Relaxed structures from a DFT study of these cases:
- the reaction butanal → C4H7O* + H* (by C-H scission) on bare W(110)
- butanal adsorbed on bare W(110)

They can include metastable forms and reference structures, such as a clean host or a free molecule. Learned potentials proposed many of the starting structures, and made any amorphous part.

A slab (C4H8OW64), relaxed in r2SCAN+rVV10 with the first 32 atoms held:
77
Lattice="10.9511 0 0 -3.6504 10.3248 0 0 0 27.5" pbc="T T F"
W 0.913 1.291 6
W 3.65 1.291 6
W 6.388 1.291 6
W 9.126 1.291 6
W 0 3.872 6
W 2.738 3.872 6
W 5.476 3.872 6
W 8.213 3.872 6
W -0.913 6.453 6
W 1.825 6.453 6
W 4.563 6.453 6
W 7.301 6.453 6
W -1.825 9.034 6
W 0.913 9.034 6
W 3.65 9.034 6
W 6.388 9.034 6
W 0 0 8.235
W 2.738 0 8.235
W 5.476 0 8.235
W 8.213 0 8.235
W -0.913 2.581 8.235
W 1.825 2.581 8.235
W 4.563 2.581 8.235
W 7.301 2.581 8.235
W -1.825 5.162 8.235
W 0.913 5.162 8.235
W 3.65 5.162 8.235
W 6.388 5.162 8.235
W -2.738 7.744 8.235
W 0 7.744 8.235
W 2.738 7.744 8.235
W 5.476 7.744 8.235
W 6.399 9.063 10.447
W 0.912 1.288 10.482
W 3.657 1.283 10.482
W 6.39 1.288 10.482
W 9.121 1.299 10.478
W 2.727 3.846 10.45
W -0.009 3.869 10.474
W 5.464 3.877 10.491
W 8.194 3.883 10.485
W 1.837 6.446 10.493
W 4.564 6.445 10.491
W -0.911 6.452 10.472
W 7.293 6.458 10.475
W -1.815 9.035 10.477
W 0.931 9.023 10.487
W 3.653 9.028 10.492
W 0.007 0.017 12.628
W 8.213 0.015 12.642
W 1.825 2.575 12.631
W 4.553 2.568 12.633
W 7.29 2.582 12.634
W 10.029 2.584 12.644
W 0.871 5.134 12.62
W 9.104 5.183 12.633
W 0.03 7.715 12.645
W -2.698 7.759 12.621
W 5.548 7.824 12.611
W -0.9 10.319 12.648
W 1.844 10.294 12.649
W 3.589 5.087 12.671
W 6.351 5.203 12.749
W 2.733 7.711 12.73
O 3.689 6.381 14.289
C 5.128 6.455 14.33
H 6.473 4.709 14.738
H 5.362 7.527 14.662
C 5.846 5.522 15.275
H 7.4 6.945 15.661
H 5.109 4.902 15.794
H 8.369 4.708 16.169
C 6.816 6.212 16.23
C 7.751 5.225 16.91
H 6.23 6.771 16.967
H 7.193 4.469 17.467
H 8.419 5.732 17.605

A slab (C4H8OW64), relaxed in r2SCAN+rVV10 with the first 32 atoms held:
77
Lattice="10.9511 0 0 -3.6504 10.3248 0 0 0 27.5" pbc="T T F"
W 0.913 1.291 6
W 3.65 1.291 6
W 6.388 1.291 6
W 9.126 1.291 6
W 0 3.872 6
W 2.738 3.872 6
W 5.476 3.872 6
W 8.213 3.872 6
W -0.913 6.453 6
W 1.825 6.453 6
W 4.563 6.453 6
W 7.301 6.453 6
W -1.825 9.034 6
W 0.913 9.034 6
W 3.65 9.034 6
W 6.388 9.034 6
W 0 0 8.235
W 2.738 0 8.235
W 5.476 0 8.235
W 8.213 0 8.235
W -0.913 2.581 8.235
W 1.825 2.581 8.235
W 4.563 2.581 8.235
W 7.301 2.581 8.235
W -1.825 5.162 8.235
W 0.913 5.162 8.235
W 3.65 5.162 8.235
W 6.388 5.162 8.235
W -2.738 7.744 8.235
W 0 7.744 8.235
W 2.738 7.744 8.235
W 5.476 7.744 8.235
W 0.92 1.278 10.495
W 3.654 1.297 10.485
W 6.39 1.286 10.472
W 9.133 1.281 10.477
W 0.004 3.869 10.47
W 2.74 3.881 10.465
W 5.48 3.87 10.483
W 8.216 3.868 10.475
W -0.906 6.45 10.468
W 1.822 6.457 10.475
W 4.562 6.452 10.483
W 7.304 6.45 10.487
W -1.833 9.033 10.494
W 0.901 9.041 10.484
W 3.648 9.033 10.476
W 6.377 9.034 10.476
W 8.23 0 12.644
W 1.809 2.586 12.648
W 4.604 2.579 12.645
W 7.31 2.577 12.636
W 10.032 2.584 12.635
W -1.818 5.148 12.64
W 0.91 5.153 12.637
W 3.646 5.171 12.624
W 6.383 5.162 12.643
W -0.001 7.717 12.638
W 2.735 7.746 12.641
W 5.475 7.747 12.638
W 8.216 7.689 12.612
W 1.83 10.317 12.63
W 10.924 0.025 12.708
W -0.912 10.31 12.744
O 1.345 0.035 14.383
C 2.105 1.205 14.52
H 1.403 2.117 14.601
H 4.614 2.356 14.884
H 3.598 0.246 15.705
C 3.021 1.178 15.724
H 3.391 3.306 15.743
C 3.955 2.37 15.788
H 2.403 1.143 16.632
H 5.485 1.436 16.998
C 4.882 2.346 16.992
H 5.558 3.201 16.982
H 4.308 2.376 17.92

A slab (C4H8OW64), relaxed in r2SCAN+rVV10 with the first 32 atoms held:
77
Lattice="10.9511 0 0 -3.6504 10.3248 0 0 0 27.5" pbc="T T F"
W 0.913 1.291 6
W 3.65 1.291 6
W 6.388 1.291 6
W 9.126 1.291 6
W 0 3.872 6
W 2.738 3.872 6
W 5.476 3.872 6
W 8.213 3.872 6
W -0.913 6.453 6
W 1.825 6.453 6
W 4.563 6.453 6
W 7.301 6.453 6
W -1.825 9.034 6
W 0.913 9.034 6
W 3.65 9.034 6
W 6.388 9.034 6
W 0 0 8.235
W 2.738 0 8.235
W 5.476 0 8.235
W 8.213 0 8.235
W -0.913 2.581 8.235
W 1.825 2.581 8.235
W 4.563 2.581 8.235
W 7.301 2.581 8.235
W -1.825 5.162 8.235
W 0.913 5.162 8.235
W 3.65 5.162 8.235
W 6.388 5.162 8.235
W -2.738 7.744 8.235
W 0 7.744 8.235
W 2.738 7.744 8.235
W 5.476 7.744 8.235
W 0.906 1.289 10.479
W 3.646 1.269 10.46
W 6.38 1.293 10.489
W 9.111 1.297 10.482
W -0.001 3.872 10.469
W 2.748 3.865 10.493
W 5.471 3.867 10.489
W 8.206 3.873 10.48
W 1.84 6.445 10.481
W 4.566 6.447 10.494
W -0.905 6.454 10.475
W 7.311 6.476 10.45
W -1.825 9.034 10.482
W 0.918 9.027 10.479
W 3.65 9.032 10.48
W 6.385 9.041 10.481
W 2.741 0 12.633
W 8.199 0.016 12.641
W 1.783 2.556 12.616
W 10 2.598 12.637
W 0.936 5.135 12.639
W -1.798 5.168 12.624
W 6.456 5.22 12.635
W 0.011 7.741 12.64
W 2.755 7.722 12.646
W -2.733 7.759 12.63
W 5.475 7.754 12.641
W 1.825 10.321 12.641
W 7.294 10.323 12.645
W 4.531 2.526 12.69
W 7.258 2.616 12.706
W 3.633 5.146 12.718
O 4.509 3.85 14.274
C 5.959 3.812 14.375
H 6.245 4.935 14.567
H 7.474 2.976 15.645
H 5.917 2.161 15.721
C 6.391 3.146 15.674
H 6.52 4.946 16.848
C 6.024 3.971 16.909
H 4.947 4.162 16.894
H 7.498 3.087 18.23
C 6.421 3.263 18.195
H 5.922 2.295 18.279
H 6.15 3.856 19.07

A slab (C4H8OW64), relaxed in r2SCAN+rVV10 with the first 32 atoms held:
77
Lattice="10.9511 0 0 -3.6504 10.3248 0 0 0 27.5" pbc="T T F"
W 0.913 1.291 6
W 3.65 1.291 6
W 6.388 1.291 6
W 9.126 1.291 6
W 0 3.872 6
W 2.738 3.872 6
W 5.476 3.872 6
W 8.213 3.872 6
W -0.913 6.453 6
W 1.825 6.453 6
W 4.563 6.453 6
W 7.301 6.453 6
W -1.825 9.034 6
W 0.913 9.034 6
W 3.65 9.034 6
W 6.388 9.034 6
W 0 0 8.235
W 2.738 0 8.235
W 5.476 0 8.235
W 8.213 0 8.235
W -0.913 2.581 8.235
W 1.825 2.581 8.235
W 4.563 2.581 8.235
W 7.301 2.581 8.235
W -1.825 5.162 8.235
W 0.913 5.162 8.235
W 3.65 5.162 8.235
W 6.388 5.162 8.235
W -2.738 7.744 8.235
W 0 7.744 8.235
W 2.738 7.744 8.235
W 5.476 7.744 8.235
W 0.913 1.291 10.482
W 3.652 1.283 10.479
W 6.389 1.29 10.47
W 9.124 1.299 10.475
W -0.008 3.874 10.48
W 2.72 3.861 10.46
W 5.466 3.879 10.493
W 8.201 3.883 10.481
W 1.829 6.446 10.487
W 4.559 6.446 10.489
W -0.915 6.452 10.479
W 7.295 6.454 10.494
W -1.818 9.034 10.48
W 0.925 9.023 10.482
W 3.654 9.027 10.481
W 6.406 9.052 10.45
W 0.012 0.009 12.63
W 8.208 0.025 12.624
W 4.553 2.534 12.616
W 1.826 2.583 12.631
W 7.267 2.594 12.638
W 10.032 2.59 12.639
W 0.911 5.165 12.639
W 9.099 5.174 12.645
W -2.73 7.746 12.641
W 0.017 7.736 12.639
W 5.505 7.822 12.636
W -0.912 10.318 12.645
W 1.853 10.29 12.64
W 3.614 5.12 12.691
W 6.382 5.142 12.718
W 2.782 7.71 12.705
O 4.871 5.529 14.276
C 4.338 6.877 14.396
H 5.308 7.535 14.542
H 1.691 6.332 15.416
C 3.684 7.074 15.762
H 3.362 8.119 15.832
H 2.834 5.102 15.924
C 2.527 6.138 16.098
H 4.471 6.934 16.516
C 2.071 6.317 17.539
H 1.747 7.344 17.722
H 1.234 5.656 17.767
H 2.878 6.091 18.24

A slab (C4H8OW64), relaxed in r2SCAN+rVV10 with the first 32 atoms held:
77
Lattice="10.9511 0 0 -3.6504 10.3248 0 0 0 27.5" pbc="T T F"
W 0.913 1.291 6
W 3.65 1.291 6
W 6.388 1.291 6
W 9.126 1.291 6
W 0 3.872 6
W 2.738 3.872 6
W 5.476 3.872 6
W 8.213 3.872 6
W -0.913 6.453 6
W 1.825 6.453 6
W 4.563 6.453 6
W 7.301 6.453 6
W -1.825 9.034 6
W 0.913 9.034 6
W 3.65 9.034 6
W 6.388 9.034 6
W 0 0 8.235
W 2.738 0 8.235
W 5.476 0 8.235
W 8.213 0 8.235
W -0.913 2.581 8.235
W 1.825 2.581 8.235
W 4.563 2.581 8.235
W 7.301 2.581 8.235
W -1.825 5.162 8.235
W 0.913 5.162 8.235
W 3.65 5.162 8.235
W 6.388 5.162 8.235
W -2.738 7.744 8.235
W 0 7.744 8.235
W 2.738 7.744 8.235
W 5.476 7.744 8.235
W 2.715 3.853 10.449
W 0.911 1.288 10.482
W 3.652 1.282 10.477
W 6.389 1.293 10.468
W 9.122 1.301 10.471
W -0.01 3.874 10.479
W 5.467 3.881 10.489
W 8.199 3.887 10.479
W 1.831 6.446 10.489
W 4.56 6.449 10.497
W -0.912 6.452 10.477
W 7.288 6.461 10.498
W -1.812 9.033 10.478
W 0.927 9.022 10.481
W 3.661 9.022 10.491
W 6.404 9.051 10.455
W 0.022 0.024 12.619
W 8.22 0.051 12.623
W 4.55 2.528 12.618
W 1.812 2.578 12.632
W 7.263 2.604 12.638
W 10.027 2.595 12.642
W 0.908 5.159 12.636
W 9.095 5.175 12.644
W 0.036 7.738 12.648
W -2.693 7.755 12.622
W -0.906 10.32 12.647
W 1.853 10.308 12.642
W 3.595 5.071 12.655
W 6.366 5.147 12.705
W 2.768 7.759 12.699
W 5.516 7.874 12.714
O 4.793 5.606 14.245
C 4.391 6.989 14.423
H 6.304 8.136 14.577
H 3.411 7.03 14.939
C 5.436 7.73 15.23
H 4.276 9.528 15.42
H 5.98 6.999 15.837
H 6.664 10.174 15.801
C 4.927 8.906 16.049
C 6.066 9.743 16.611
H 4.297 8.516 16.856
H 9.336 0.245 17.212
H 6.731 9.143 17.235

A slab (C4H8OW64), relaxed in r2SCAN+rVV10 with the first 32 atoms held:
77
Lattice="10.9511 0 0 -3.6504 10.3248 0 0 0 27.5" pbc="T T F"
W 0.913 1.291 6
W 3.65 1.291 6
W 6.388 1.291 6
W 9.126 1.291 6
W 0 3.872 6
W 2.738 3.872 6
W 5.476 3.872 6
W 8.213 3.872 6
W -0.913 6.453 6
W 1.825 6.453 6
W 4.563 6.453 6
W 7.301 6.453 6
W -1.825 9.034 6
W 0.913 9.034 6
W 3.65 9.034 6
W 6.388 9.034 6
W 0 0 8.235
W 2.738 0 8.235
W 5.476 0 8.235
W 8.213 0 8.235
W -0.913 2.581 8.235
W 1.825 2.581 8.235
W 4.563 2.581 8.235
W 7.301 2.581 8.235
W -1.825 5.162 8.235
W 0.913 5.162 8.235
W 3.65 5.162 8.235
W 6.388 5.162 8.235
W -2.738 7.744 8.235
W 0 7.744 8.235
W 2.738 7.744 8.235
W 5.476 7.744 8.235
W 0.91 1.293 10.484
W 3.65 1.277 10.462
W 6.384 1.293 10.471
W 9.125 1.294 10.476
W -0.004 3.879 10.47
W 2.735 3.866 10.482
W 5.468 3.883 10.492
W 8.207 3.88 10.477
W 1.837 6.446 10.484
W -0.909 6.454 10.476
W 4.57 6.454 10.492
W 7.313 6.453 10.474
W -1.825 9.035 10.483
W 0.915 9.03 10.476
W 3.644 9.037 10.467
W 6.385 9.037 10.486
W 0.008 0.002 12.648
W 5.482 0.009 12.638
W 8.209 0.015 12.64
W 1.783 2.575 12.621
W 7.307 2.579 12.635
W 10.031 2.585 12.641
W 0.909 5.158 12.635
W 9.108 5.162 12.643
W -2.735 7.74 12.637
W 0.002 7.741 12.64
W 2.74 7.77 12.638
W 5.474 7.8 12.608
W -0.908 10.322 12.631
W 4.573 2.578 12.654
W 6.418 5.139 12.7
W 3.648 5.175 12.744
O 5.051 5.134 14.368
C 4.293 3.961 14.518
H 5.011 3.053 14.576
H 2.6 3.244 15.585
C 3.419 3.953 15.751
H 2.964 4.945 15.857
H 6.123 4.46 16.591
H 4.546 2.544 16.917
C 4.182 3.572 17.024
C 5.343 4.502 17.354
H 5.008 5.539 17.421
H 3.467 3.559 17.852
H 5.797 4.229 18.307

A slab (C4H8OW64), relaxed in r2SCAN+rVV10 with the first 32 atoms held:
77
Lattice="10.9511 0 0 -3.6504 10.3248 0 0 0 27.5" pbc="T T F"
W 0.913 1.291 6
W 3.65 1.291 6
W 6.388 1.291 6
W 9.126 1.291 6
W 0 3.872 6
W 2.738 3.872 6
W 5.476 3.872 6
W 8.213 3.872 6
W -0.913 6.453 6
W 1.825 6.453 6
W 4.563 6.453 6
W 7.301 6.453 6
W -1.825 9.034 6
W 0.913 9.034 6
W 3.65 9.034 6
W 6.388 9.034 6
W 0 0 8.235
W 2.738 0 8.235
W 5.476 0 8.235
W 8.213 0 8.235
W -0.913 2.581 8.235
W 1.825 2.581 8.235
W 4.563 2.581 8.235
W 7.301 2.581 8.235
W -1.825 5.162 8.235
W 0.913 5.162 8.235
W 3.65 5.162 8.235
W 6.388 5.162 8.235
W -2.738 7.744 8.235
W 0 7.744 8.235
W 2.738 7.744 8.235
W 5.476 7.744 8.235
W 6.402 9.057 10.445
W 0.915 1.297 10.486
W 3.647 1.286 10.484
W 6.386 1.291 10.462
W 9.121 1.295 10.461
W -0.001 3.875 10.478
W 2.726 3.876 10.481
W 5.469 3.871 10.481
W 8.216 3.877 10.456
W 4.559 6.449 10.505
W -0.919 6.46 10.485
W 1.826 6.45 10.493
W 7.29 6.463 10.501
W -1.819 9.028 10.486
W 0.914 9.025 10.478
W 3.648 9.028 10.474
W -0.011 0.043 12.623
W 8.209 0.028 12.62
W 4.549 2.531 12.622
W 7.281 2.583 12.625
W 10.008 2.613 12.632
W 9.103 5.16 12.634
W 1.827 10.313 12.637
W 1.825 2.609 12.667
W 6.404 5.063 12.651
W 0.917 5.157 12.653
W 3.63 5.155 12.703
W -0.018 7.736 12.656
W 8.166 7.703 12.709
W 2.711 7.777 12.67
W 5.472 7.871 12.681
W -0.904 10.303 12.651
H 1.448 0.911 13.716
O 5.167 5.593 14.238
C 5.218 6.938 14.661
C 6.531 7.594 14.698
H 7.366 6.87 14.828
H 4.491 7.167 15.436
H 7.368 9.478 15.352
C 6.605 8.76 15.679
H 5.654 9.304 15.661
H 7.9 7.786 17.118
C 6.928 8.284 17.092
H 6.178 7.573 17.446
H 6.958 9.122 17.789
